Relaxed structures: NiGe on InAlP2(001)

The contact is strained to fit the semiconductor's face, in one or more orientations, and the learned potential PET-MAD chose the terminations. DFT then relaxed each cell, with the semiconductor's middle held.

A periodic cell with two interfaces (Al24Ge60In24Ni71P54), relaxed in r2SCAN:
233
Lattice="4.0118 8.0236 0 -8.0236 8.0236 0 -0.8279 3.2941 41.6413" pbc="T T T"
P -2.006 4.012 0
P 2.006 4.012 0
P -6.018 8.024 0
P -2.006 8.024 0
P 2.006 8.024 0
P -2.006 12.035 0
In -2.006 6.018 1.552
In 2.006 6.018 1.552
In -6.018 10.03 1.552
In -2.006 10.03 1.552
In 2.006 10.03 1.552
In -2.006 14.041 1.552
P 0 2.006 3.104
P -4.012 6.018 3.104
P 0 6.018 3.104
P -4.012 10.03 3.104
P 0 10.03 3.104
P -4.012 14.041 3.104
Al 0 4.012 4.398
Al -4.012 8.024 4.398
Al 0 8.024 4.398
Al -4.012 12.035 4.398
Al 0 12.035 4.398
Al -4.012 16.047 4.398
P -2.01 4.021 5.703
P -2.005 7.99 5.704
P 2.01 8.02 5.697
P -6.013 8.06 5.677
P -2.004 11.981 5.672
P -6.02 12.057 5.703
In -1.971 14.028 7.13
In 1.993 10.03 7.242
In -2.006 6.002 7.304
In 2.007 6.033 7.285
In -2.004 9.988 7.262
In -6.025 10.058 7.258
P -3.908 14.032 8.726
P -0.023 2.049 8.807
P -4.088 5.987 8.791
P -4.017 10.005 8.808
P 0.004 10.005 8.822
P 0.007 6.054 8.853
Al -3.807 12.051 10.03
Al -3.996 16.04 9.984
Al 0.095 4.042 10.146
Al -4.132 7.981 10.092
Al 0.037 12.008 10.081
Al -0.097 8.06 10.211
P 2.076 7.521 11.192
P -5.801 12.046 11.34
P -1.947 4.37 11.36
P -2.191 7.951 11.433
P -6.2 8.432 11.458
P -1.924 11.533 11.545
Ni -3.706 12.387 12.545
Ni 1.837 5.809 12.551
Ni -4.515 7.48 12.559
Ni -2.743 9.704 12.626
Ni -5.497 10.27 12.625
Ni 0.177 11.935 12.562
Ni -4.3 16.024 12.642
Ni -2.184 6.16 12.694
Ni 1.105 8.614 12.745
Ni -1.305 2.854 12.799
Ge -1.485 13.396 13.351
Ge 0.817 3.652 13.512
Ge -0.052 6.727 13.538
Ge -0.6 9.966 13.583
Ge -6.228 8.477 13.871
Ge -4.589 14.047 14.144
Ge -2.326 4.383 14.299
Ge -3.054 7.737 14.322
Ge -3.935 10.86 14.319
Ge 2.596 9.186 14.392
Ni 1.159 5.385 15.206
Ni -0.483 11.87 15.205
Ni -5.225 6.939 15.309
Ni 0.36 8.526 15.276
Ni -2.15 9.659 15.346
Ni -6.086 10.369 15.313
Ni -2.919 12.846 15.252
Ni -0.599 3.19 15.376
Ni -1.411 6.349 15.366
Ni -3.779 15.891 15.394
Ge 1.192 10.544 16.341
Ge -5.119 12.258 16.34
Ge -3.569 5.723 16.396
Ge 2.044 7.288 16.355
Ge -4.384 8.982 16.356
Ge -0.324 4.943 16.998
Ge -1.162 8.153 16.992
Ge -7.581 9.771 17.001
Ge -1.939 11.405 16.983
Ge -2.731 14.534 17.039
Ni -4.589 7.201 18.035
Ni 1.037 8.773 18.025
Ni -5.385 10.418 18.009
Ni 0.239 11.978 18.033
Ni -1.271 2.982 18.061
Ni -2.049 6.193 18.073
Ni -2.849 9.44 18.058
Ni -3.645 12.607 18.101
Ni -6.173 13.585 18.053
Ni -4.453 15.834 18.051
Ge 0.141 6.835 19.073
Ge -6.29 8.459 19.074
Ge -0.655 10.037 19.072
Ge -7.099 11.641 19.074
Ge -1.45 13.251 19.088
Ge -2.261 4.421 19.738
Ge -3.069 7.647 19.726
Ge 2.552 9.24 19.727
Ge -3.882 10.84 19.741
Ge -4.663 14.065 19.745
Ni 1.17 5.408 20.742
Ni -5.256 7.019 20.745
Ni 0.368 8.617 20.749
Ni -0.566 3.16 20.795
Ni -1.374 6.386 20.782
Ni -2.171 9.589 20.768
Ni -6.064 10.212 20.751
Ni -0.436 11.819 20.757
Ni -2.971 12.789 20.795
Ni -3.773 16.011 20.8
Ge -3.564 5.749 21.802
Ge 2.064 7.353 21.801
Ge -4.364 8.958 21.817
Ge 1.268 10.572 21.809
Ge -5.159 12.159 21.797
Ge -0.343 4.949 22.448
Ge -1.156 8.183 22.452
Ge -7.563 9.759 22.48
Ge -1.947 11.355 22.461
Ge -2.74 14.558 22.465
Ni -1.237 3.017 23.524
Ni -2.046 6.228 23.481
Ni -4.575 7.174 23.487
Ni 1.047 8.806 23.457
Ni -2.865 9.421 23.525
Ni -5.389 10.404 23.489
Ni 0.245 11.997 23.481
Ni -3.653 12.603 23.515
Ni -6.167 13.585 23.454
Ni -4.44 15.803 23.503
Ge 0.134 6.827 24.468
Ge -0.678 10.041 24.544
Ge -1.476 13.237 24.54
Ge -6.27 8.44 24.555
Ge -7.078 11.674 24.566
Ge 2.617 9.24 25.134
Ge -2.249 4.489 25.185
Ge -3.075 7.645 25.195
Ge -3.89 10.813 25.217
Ge -4.675 14.04 25.178
Ni 0.386 8.553 26.131
Ni 1.077 5.485 26.231
Ni -1.374 6.449 26.217
Ni -5.213 6.99 26.188
Ni -0.451 11.825 26.163
Ni -0.541 3.207 26.272
Ni -2.198 9.567 26.286
Ni -6.092 10.211 26.255
Ni -2.99 12.739 26.258
Ni -3.76 15.98 26.272
Ge 1.345 10.507 27.072
Ge -5.234 12.242 27.201
Ge -4.429 8.954 27.332
Ge -5.954 15.387 27.28
Ge -3.508 5.711 27.355
Ge -2.654 14.527 27.881
Ge -0.471 5.17 28.015
Ge -0.979 8.493 28.022
Ge -7.606 9.7 28
Ge -1.991 11.371 28.045
Ni 0.177 11.682 28.597
Ni -1.197 3.114 28.871
Ni -4.563 7.19 28.92
Ni -5.419 10.623 28.923
Ni -3.721 12.753 28.867
Ni 1.066 9.146 29.047
Ni -2.944 9.393 28.99
Ni -6.34 13.419 29.006
Ni -4.411 15.658 28.955
Ni -2.352 5.407 29.419
Ni -0.426 7.004 29.659
P -7.225 11.374 29.979
P 1.728 7.328 30.132
P -2.66 7.407 30.112
P -3.699 11.074 30.245
P -2.459 15.432 30.174
P 1.234 11.317 30.369
In -2.936 13.333 31.555
In -6.77 9.462 31.685
In -6.879 13.304 31.749
In 1.236 9.241 31.87
In -2.818 9.257 31.886
In -2.875 5.389 31.952
P -4.84 13.315 33.286
P -0.973 13.296 33.287
P -4.743 17.336 33.338
P -0.804 5.327 33.389
P -4.86 9.304 33.376
P -0.793 9.312 33.373
Al -4.902 7.276 34.631
Al -4.816 11.331 34.632
Al -0.821 11.337 34.647
Al -4.832 15.317 34.614
Al -0.802 3.287 34.654
Al -0.828 7.314 34.694
P -2.873 7.298 35.93
P 1.195 7.313 35.946
P -6.82 11.321 35.945
P -2.822 11.318 35.947
P 1.19 11.323 35.937
P -2.86 15.322 35.957
In -2.834 5.3 37.501
In -6.846 9.312 37.501
In -2.834 9.312 37.501
In 1.178 9.312 37.501
In -6.846 13.324 37.501
In -2.834 13.324 37.501
P -0.828 5.3 39.053
P -4.84 9.312 39.053
P -0.828 9.312 39.053
P -4.84 13.324 39.053
P -0.828 13.324 39.053
P -4.84 17.335 39.053
Al -0.828 3.294 40.347
Al -4.84 7.306 40.347
Al -0.828 7.306 40.347
Al -4.84 11.318 40.347
Al -0.828 11.318 40.347
Al -4.84 15.33 40.347

A periodic cell with two interfaces (Al24Ge60In24Ni71P54), relaxed in r2SCAN:
233
Lattice="4.0118 4.0118 0 -12.0354 12.0354 0 6.7864 -2.8815 41.468" pbc="T T T"
P -2.006 4.012 0
P 2.006 4.012 0
P -6.018 8.024 0
P -2.006 8.024 0
P -10.03 12.035 0
P -6.018 12.035 0
In 2.006 2.006 1.552
In -2.006 6.018 1.552
In 2.006 6.018 1.552
In -6.018 10.03 1.552
In -2.006 10.03 1.552
In -6.018 14.041 1.552
P 0 2.006 3.104
P -4.012 6.018 3.104
P 0 6.018 3.104
P -8.024 10.03 3.104
P -4.012 10.03 3.104
P -8.024 14.041 3.104
Al 0 4.012 4.398
Al 4.012 4.012 4.398
Al -4.012 8.024 4.398
Al 0 8.024 4.398
Al -8.024 12.035 4.398
Al -4.012 12.035 4.398
P -6.021 7.973 5.643
P -1.999 4.005 5.692
P 2.026 3.953 5.716
P -2.01 7.982 5.675
P -10.024 12.085 5.728
P -6.038 12.095 5.713
In -6.028 9.996 7.117
In 2.035 5.985 7.21
In -2.012 9.987 7.207
In -2.038 5.999 7.269
In -6.045 14.124 7.309
In 2.132 2.006 7.395
P 0.033 6.07 8.749
P -7.978 9.905 8.719
P -4.065 9.94 8.681
P 0.008 2.061 8.805
P -4.071 5.99 8.783
P 4.113 2.038 9.084
Al -0.12 4.096 10.003
Al -7.593 11.852 9.966
Al -3.994 11.907 9.961
Al -4.171 8.012 10.068
Al -0.14 8.002 10.124
Al 4.387 4.501 10.533
Ni 3.367 2.507 11.222
P -2.105 4.54 11.241
P 2.61 0.295 11.316
P -6.134 7.605 11.346
P -2.181 7.951 11.338
P -5.812 11.26 11.495
P 1.554 3.745 11.62
Ni -4.095 12.409 12.449
Ni -5.56 9.334 12.52
Ni -1.693 9.823 12.534
Ni 1.515 1.705 12.584
Ni -0.48 3.698 12.595
Ni 3.135 4.953 12.588
Ni -2.703 6.169 12.621
Ni -7.836 11.312 12.551
Ni 5.501 3.031 12.682
Ni 0.874 7.566 12.813
Ge -6.208 12.889 13.44
Ge 1.006 5.398 13.543
Ge -3.714 10.319 13.53
Ge 3.407 2.944 13.675
Ge -1.268 7.839 13.654
Ge -4.523 7.132 14.037
Ge -7.093 9.6 14.215
Ge 2.628 -0.029 14.371
Ge 0.121 2.196 14.367
Ge -2.066 4.699 14.417
Ni -4.593 11.982 15.142
Ni -4.909 9.206 15.178
Ni -2.144 9.545 15.185
Ni -7.262 11.706 15.248
Ni 5.083 2.325 15.307
Ni 2.611 4.664 15.304
Ni -2.49 6.824 15.326
Ni 0.306 7.072 15.315
Ni 2.276 2.01 15.428
Ni -0.001 4.322 15.402
Ge -2.467 11.651 16.194
Ge -0.077 9.244 16.289
Ge -4.829 14.047 16.31
Ge 4.731 4.381 16.408
Ge 2.36 6.77 16.404
Ge -3.3 8.462 16.894
Ge -5.649 10.845 16.877
Ge 3.982 1.184 17.012
Ge -0.872 6.008 16.995
Ge 1.556 3.595 17.089
Ni -1.716 10.064 17.917
Ni -4.048 12.403 17.936
Ni 5.603 2.749 18.007
Ni -2.997 6.361 18.006
Ni 0.695 7.639 17.974
Ni -5.405 8.739 17.953
Ni -7.718 11.092 18.032
Ni 1.888 1.471 18.086
Ni -0.567 3.926 18.086
Ni 3.141 5.18 18.052
Ge -1.418 7.969 18.995
Ge -3.807 10.296 18.985
Ge -6.133 12.675 19.032
Ge 3.502 3.059 19.071
Ge 1.025 5.541 19.067
Ge -4.632 7.139 19.642
Ge 2.706 -0.157 19.707
Ge 0.268 2.299 19.718
Ge -2.215 4.754 19.679
Ge -6.963 9.472 19.679
Ni 5.131 2.255 20.707
Ni -0.11 4.408 20.735
Ni 2.684 4.704 20.689
Ni -2.541 6.874 20.71
Ni 0.193 7.188 20.663
Ni -2.205 9.569 20.69
Ni -4.522 11.892 20.698
Ni 2.375 1.941 20.758
Ni -4.87 9.217 20.759
Ni -7.222 11.563 20.758
Ge 4.787 4.367 21.738
Ge 2.299 6.816 21.696
Ge -0.099 9.285 21.737
Ge -2.44 11.651 21.803
Ge -4.806 13.99 21.773
Ge 4.005 1.141 22.407
Ge 1.543 3.578 22.356
Ge -0.926 6.059 22.35
Ge -3.273 8.461 22.446
Ge -5.609 10.825 22.46
Ni 3.139 5.196 23.331
Ni 0.687 7.643 23.344
Ni 1.887 1.483 23.428
Ni 5.588 2.741 23.384
Ni -0.576 3.941 23.352
Ni 4.319 -0.951 23.488
Ni -3.005 6.349 23.473
Ni -5.363 8.735 23.538
Ni -1.683 10.038 23.464
Ni -4.03 12.421 23.485
Ge 1.004 5.511 24.317
Ge 3.469 3.106 24.409
Ge 5.882 0.658 24.516
Ge -1.374 7.905 24.483
Ge -3.781 10.337 24.579
Ge 0.239 2.357 25.004
Ge -2.158 4.664 25.047
Ge 2.674 -0.15 25.078
Ge -4.567 7.107 25.201
Ge -6.963 9.517 25.238
Ni 2.584 4.824 25.967
Ni 2.321 1.963 26.066
Ni 5.035 2.269 26.112
Ni -0.059 4.451 26.107
Ni 0.326 7.007 26.083
Ni -2.391 6.698 26.178
Ni -2.161 9.527 26.163
Ni 4.738 -0.375 26.266
Ni -4.875 9.188 26.282
Ni -4.541 11.997 26.257
Ge 4.647 4.398 26.96
Ge 2.443 6.91 27.138
Ge -0.037 9.081 27.059
Ge 7.094 2.162 27.24
Ge -2.48 11.594 27.453
Ge 1.637 3.643 27.685
Ge -3.176 8.266 27.821
Ge 3.871 1.282 27.934
Ge -5.664 10.806 27.9
Ge -0.724 5.972 27.97
Ni 1.688 1.54 28.563
Ni 3.079 5.253 28.723
Ni -2.894 6.109 28.684
Ni -1.516 9.768 28.823
Ni 5.326 3.009 28.895
Ni -0.316 3.823 28.895
Ni 0.934 7.447 28.935
Ni -5.135 8.818 28.934
Ni -4.563 12.617 28.883
Ni 4.302 -0.812 28.963
P 5.519 0.961 29.847
P 1.13 5.308 29.768
P -3.28 9.31 30.105
P -2.906 13.309 30.096
P 4.601 4.898 30.226
P 0.052 9.114 30.223
In 0.719 3.184 31.428
In -3.206 7.217 31.539
In 4.803 -0.809 31.72
In 4.834 2.808 31.652
In 0.755 7.089 31.668
In -3.277 11.309 31.661
P 2.727 3.085 33.067
P 2.809 7.165 33.135
P 6.788 3.133 33.22
P -1.262 7.091 33.184
P -1.207 11.184 33.156
P 6.803 -0.835 33.263
Al 2.787 5.117 34.398
Al -1.226 9.158 34.434
Al 6.804 1.147 34.545
Al 2.723 1.152 34.471
Al -1.242 5.118 34.495
Al -5.224 9.143 34.485
P 0.793 5.132 35.747
P 4.75 1.142 35.768
P 8.821 1.135 35.796
P 4.748 5.138 35.766
P 0.761 9.145 35.773
P -3.217 9.154 35.771
In 4.781 -0.876 37.328
In 0.769 3.136 37.328
In 4.781 3.136 37.328
In -3.243 7.148 37.328
In 0.769 7.148 37.328
In -3.243 11.16 37.328
P 6.786 -0.876 38.88
P 2.775 3.136 38.88
P 6.786 3.136 38.88
P -1.237 7.148 38.88
P 2.775 7.148 38.88
P -1.237 11.16 38.88
Al 2.775 1.13 40.174
Al 6.786 1.13 40.174
Al -1.237 5.142 40.174
Al 2.775 5.142 40.174
Al -5.249 9.154 40.174
Al -1.237 9.154 40.174

A periodic cell with two interfaces (Al16Ge30In16Ni33P34), relaxed in r2SCAN:
129
Lattice="8.0236 0 0 0 8.0236 0 1.1036 -0.3293 36.418" pbc="T T T"
P 2.006 0 0
P 6.018 0 0
P 2.006 4.012 0
P 6.018 4.012 0
In 2.006 2.006 1.552
In 6.018 2.006 1.552
In 2.006 6.018 1.552
In 6.018 6.018 1.552
P 4.012 2.006 3.104
P 8.024 2.006 3.104
P 4.012 6.018 3.104
P 8.024 6.018 3.104
Al 4.012 0 4.398
Al 8.024 0 4.398
Al 4.012 4.012 4.398
Al 8.024 4.012 4.398
P 2.01 0.013 5.701
P 6.011 -0.02 5.679
P 2.013 3.992 5.702
P 6.013 4.024 5.687
In 6.025 1.996 7.189
In 2.05 6.014 7.219
In 1.994 2.001 7.283
In 5.992 6.018 7.253
P 8.048 5.967 8.719
P 4.057 2.015 8.774
P 7.972 1.95 8.793
P 4.007 6.04 8.855
Al 7.945 3.99 10.044
Al 8.035 7.925 10.037
Al 4.063 0.064 10.132
Al 3.962 3.981 10.106
P 1.907 3.858 11.31
P 1.998 0.242 11.363
P 5.968 4.233 11.409
P 6.117 7.816 11.413
Ni 1.925 6.054 11.736
Ni 1.663 2.09 12.812
Ni 5.88 6.037 12.823
Ge 7.179 1.303 13.007
Ge 4.055 1.966 13.195
Ni 7.12 3.623 13.192
Ge 3.507 5.424 13.245
Ge 8.183 5.86 13.173
Ni 3.105 7.75 13.257
Ge 0.962 3.692 14.63
Ge 4.976 7.717 14.639
Ge 1.466 0.481 14.696
Ni 7.288 7.564 14.701
Ni 3.288 3.625 14.768
Ge 5.605 4.435 14.768
Ni 5.77 2.047 14.851
Ni 1.77 6.092 14.889
Ni 7.276 3.599 16.348
Ni 3.22 7.671 16.308
Ge 7.439 1.247 16.397
Ge 4.022 1.936 16.404
Ni 1.698 2.148 16.422
Ge 3.441 5.323 16.438
Ge 8.04 5.93 16.423
Ni 5.723 6.163 16.437
Ge 1.589 0.402 18.036
Ni 5.773 2.089 18
Ge 0.906 3.796 18.048
Ge 5.611 4.407 18.047
Ni 1.763 6.108 18.014
Ge 4.896 7.81 18.038
Ni 3.261 3.596 18.061
Ni 7.258 7.602 18.083
Ge 7.403 1.302 19.712
Ge 4.073 1.933 19.697
Ni 1.725 2.13 19.657
Ni 7.246 3.626 19.726
Ge 3.396 5.311 19.711
Ge 8.085 5.944 19.71
Ni 5.731 6.142 19.662
Ni 3.231 7.638 19.738
Ge 1.561 0.438 21.318
Ge 5.577 4.453 21.324
Ni 5.758 2.094 21.367
Ni 3.268 3.589 21.369
Ge 0.937 3.74 21.388
Ni 1.751 6.096 21.37
Ni 7.289 7.612 21.366
Ge 4.954 7.759 21.394
Ni 3.159 7.713 22.948
Ge 7.449 1.351 22.986
Ge 4.035 1.927 23.02
Ni 7.179 3.7 22.96
Ge 3.452 5.362 22.99
Ge 8.052 5.944 23.014
Ni 1.727 2.075 23.116
Ni 5.748 6.089 23.12
Ni 5.801 2.141 24.436
Ni 1.796 6.151 24.428
P 1.695 0.31 24.642
Ni 3.459 3.706 24.632
P 5.71 4.32 24.648
Ni 7.467 7.717 24.626
Ge 5.033 -0.197 24.778
Ge 1.025 3.821 24.775
In 3.122 1.798 26.435
In 7.137 5.819 26.438
In 7.184 1.445 26.58
In 3.184 5.465 26.578
P 1.15 1.701 28.128
P 5.115 1.683 28.107
P 1.11 5.698 28.101
P 5.167 5.711 28.134
Al 1.094 3.704 29.424
Al 5.135 3.685 29.417
Al 1.121 7.699 29.412
Al 5.105 7.714 29.43
P 3.115 3.685 30.716
P 7.124 3.685 30.734
P 3.107 7.697 30.734
P 7.13 7.697 30.717
In 3.109 1.677 32.278
In 7.121 1.677 32.278
In 3.109 5.688 32.278
In 7.121 5.688 32.278
P 1.104 1.677 33.83
P 5.115 1.677 33.83
P 1.104 5.688 33.83
P 5.115 5.688 33.83
Al 1.104 3.682 35.124
Al 5.115 3.682 35.124
Al 1.104 7.694 35.124
Al 5.115 7.694 35.124

A periodic cell with two interfaces (Al24Ge40In24Ni51P54), relaxed in r2SCAN:
193
Lattice="4.0118 8.0236 0 -8.0236 8.0236 0 -0.4676 0.4905 36.5036" pbc="T T T"
P -2.006 4.012 0
P 2.006 4.012 0
P -6.018 8.024 0
P -2.006 8.024 0
P 2.006 8.024 0
P -2.006 12.035 0
In -2.006 2.006 1.552
In -6.018 6.018 1.552
In -2.006 6.018 1.552
In 2.006 6.018 1.552
In -6.018 10.03 1.552
In -2.006 10.03 1.552
P 0 2.006 3.104
P -4.012 6.018 3.104
P 0 6.018 3.104
P -4.012 10.03 3.104
P 0 10.03 3.104
P -4.012 14.041 3.104
Al 0 4.012 4.398
Al -4.012 8.024 4.398
Al 0 8.024 4.398
Al -4.012 12.035 4.398
Al 0 12.035 4.398
Al -4.012 16.047 4.398
P -2.007 3.985 5.721
P -6.02 8.035 5.684
P -1.997 7.985 5.691
P 1.991 8.032 5.714
P -2.001 12.019 5.674
P -6.025 12.054 5.693
In -6.038 10.047 7.23
In -1.99 10.002 7.21
In -1.998 14.034 7.196
In -1.977 5.992 7.275
In 1.993 6.025 7.263
In 1.977 10.012 7.312
P -3.998 10.016 8.724
P -0.008 1.991 8.813
P -4.022 5.996 8.761
P -3.988 14.036 8.754
P 0.018 6.001 8.892
P -0.082 9.98 8.897
Al -4.024 8.022 10.029
Al -3.946 12.023 9.988
Al -4.008 4.044 10.109
Al -0.011 3.962 10.143
Al -7.972 7.991 10.083
Al 0.11 7.937 10.28
Ni -0.849 9.937 11.137
P -5.955 11.448 11.252
P -5.98 7.905 11.384
P -2.035 4.289 11.452
P 2.168 7.981 11.479
P -2.163 8.073 11.527
P -2.095 11.96 11.561
Ni 1.629 10.078 12.004
Ni -5.219 5.995 12.248
Ni -4.259 12.207 12.431
Ni -5.362 9.716 12.489
Ni 0.02 11.873 12.607
Ni -2.541 6.09 12.747
Ni -2.656 10.077 12.811
Ni -0.387 0.852 13.044
Ni 2.578 6.514 13.041
Ge -3.955 7.873 13.29
Ge -0.818 3.177 13.38
Ge 1.429 4.486 13.369
Ge -0.263 9.638 13.43
Ge -3.208 14.137 13.38
Ge -4.466 5.18 14.432
Ge -1.066 6.53 14.466
Ge -6.681 9.606 14.464
Ge -3.566 11.5 14.543
Ge 1.979 8.198 14.558
Ni -2.192 4.418 14.94
Ni -4.389 9.325 15.001
Ni 1.13 6.024 15.138
Ni -1.22 10.969 15.066
Ni -3.758 15.597 15.124
Ni -0.137 8.441 15.546
Ni -0.845 2.034 15.606
Ni -3.253 6.896 15.559
Ni -5.828 11.563 15.568
Ni -2.463 13.328 15.675
Ge -0.082 4.293 16.244
Ge -5.602 7.565 16.197
Ge -2.372 9.17 16.2
Ge 0.829 10.719 16.242
Ge -4.842 13.826 16.257
Ge -2.559 5.373 17.23
Ge -0.156 0.506 17.307
Ge 0.63 6.95 17.312
Ge -4.948 10.193 17.276
Ge -1.7 11.809 17.316
Ni 0.717 2.737 17.818
Ni -4.856 6.054 17.831
Ni -1.676 7.61 17.79
Ni 1.545 9.194 17.829
Ni -4.027 12.418 17.874
Ni -0.501 5.154 18.492
Ni 2.72 6.752 18.51
Ni -6.061 8.433 18.479
Ni -2.861 10.036 18.474
Ni 0.385 11.654 18.51
Ge 1.857 4.482 19.021
Ge -3.743 7.796 19.03
Ge -0.546 9.372 19.006
Ge -2.942 14.249 19.015
Ge -1.333 2.915 19.064
Ge -4.416 5.134 20.122
Ge -1.26 6.693 20.076
Ge 1.971 8.229 20.1
Ge -6.828 9.924 20.126
Ge -3.594 11.532 20.11
Ni 1.015 5.941 20.644
Ni -1.303 10.913 20.601
Ni -2.029 4.45 20.715
Ni -4.478 9.29 20.694
Ni -3.686 15.713 20.721
Ni -0.081 8.409 21.226
Ni -2.535 13.337 21.229
Ni -0.943 1.927 21.256
Ni -3.321 6.893 21.29
Ni -5.627 11.659 21.322
Ge -2.371 9.12 21.778
Ge 0.701 10.677 21.788
Ge -4.871 13.956 21.783
Ge -5.642 7.598 21.887
Ge 0.172 4.116 21.956
Ge 0.619 6.827 22.871
Ge -2.685 5.432 22.978
Ge -4.665 10.221 23.021
Ge -2.02 12.06 23.103
Ni -1.576 3.318 23.201
Ge -7.975 8.918 23.151
Ni 1.614 8.973 23.181
Ni -4.929 6.144 23.516
Ni -1.659 7.636 23.459
Ni -4.377 12.579 23.619
Ni -6.723 10.963 23.846
Ni 2.914 6.944 24.001
Ni 0.015 11.434 24.012
Ni -0.441 5.23 24.144
Ni -2.461 9.952 24.11
Ni -5.867 8.414 24.276
P -0.285 9.192 24.344
P -2.977 14.215 24.467
P -3.593 8.085 24.703
P 1.672 4.878 24.768
P -2.213 4.221 25.202
P 1.624 8.481 25.338
In -6.425 10.156 26.322
In -2.55 6.455 26.473
In -2.512 10.391 26.57
In 1.519 6.368 26.805
In -6.472 7.041 26.767
In -2.33 2.422 26.951
P -4.526 10.539 28.113
P -0.217 2.481 28.246
P -4.461 6.496 28.208
P -0.58 6.516 28.181
P -0.512 10.513 28.212
P -4.46 14.57 28.28
Al -0.452 4.505 29.497
Al -4.449 8.536 29.469
Al -0.487 8.512 29.513
Al -4.466 12.511 29.485
Al -0.494 12.519 29.514
Al -0.445 0.516 29.57
P -2.473 4.494 30.792
P 1.551 4.517 30.803
P -6.441 8.51 30.818
P -2.478 8.518 30.815
P 1.527 8.523 30.81
P -2.485 12.518 30.815
In -2.474 2.496 32.364
In -6.485 6.508 32.364
In -2.474 6.508 32.364
In 1.538 6.508 32.364
In -6.485 10.52 32.364
In -2.474 10.52 32.364
P -0.468 2.496 33.916
P -4.479 6.508 33.916
P -0.468 6.508 33.916
P -4.479 10.52 33.916
P -0.468 10.52 33.916
P -4.479 14.532 33.916
Al -0.468 0.491 35.21
Al -4.479 4.502 35.21
Al -0.468 4.502 35.21
Al -4.479 8.514 35.21
Al -0.468 8.514 35.21
Al -4.479 12.526 35.21
